Relaxed crystal structures

VMoO5 (P4/nmm), relaxed in PBE:
{"group": "P4/nmm", "origin": 2, "cell": {"a": 6.654, "c": 4.801}, "sites": [["V", "2c", 0.25, 0.25, 0.3208], ["Mo", "2a", 0.75, 0.25, 0], ["O", "2c", 0.25, 0.25, 0.6528], ["O", "8i", 0.25, 0.5328, 0.2161]]}

V(SO4)(OH) (C2/c), relaxed in PBE:
{"group": "C2/c", "cell": {"a": 7.004, "b": 7.944, "c": 7.323, "beta": 117.42}, "sites": [["V", "4b", 0, 0.5, 0], ["S", "4e", 0, 0.1583, 0.25], ["O", "8f", 0.1796, 0.0465, 0.3872], ["O", "8f", 0.0725, 0.2647, 0.1254], ["O", "4e", 0, 0.5915, 0.25], ["H", "4e", 0, 0.7144, 0.25]]}

AlV(BO3)2 (R-3), relaxed in PBE:
{"group": "R-3", "cell": {"a": 4.572, "c": 14.344}, "sites": [["V", "3a", 0, 0, 0], ["Al", "3b", 0, 0, 0.5], ["B", "6c", 0, 0, 0.2463], ["O", "18f", 0.2973, -0.0114, 0.2468]]}

MgVO(PO4) (C2/c), relaxed in PBE:
{"group": "C2/c", "cell": {"a": 7.611, "b": 7.647, "c": 7.178, "beta": 120.21}, "sites": [["V", "4b", 0, 0.5, 0], ["Mg", "4c", 0.25, 0.25, 0], ["P", "4e", 0, 0.1229, 0.25], ["O", "8f", 0.1869, 0.001, 0.3721], ["O", "8f", 0.041, 0.2419, 0.1008], ["O", "4e", 0, 0.5946, 0.25]]}
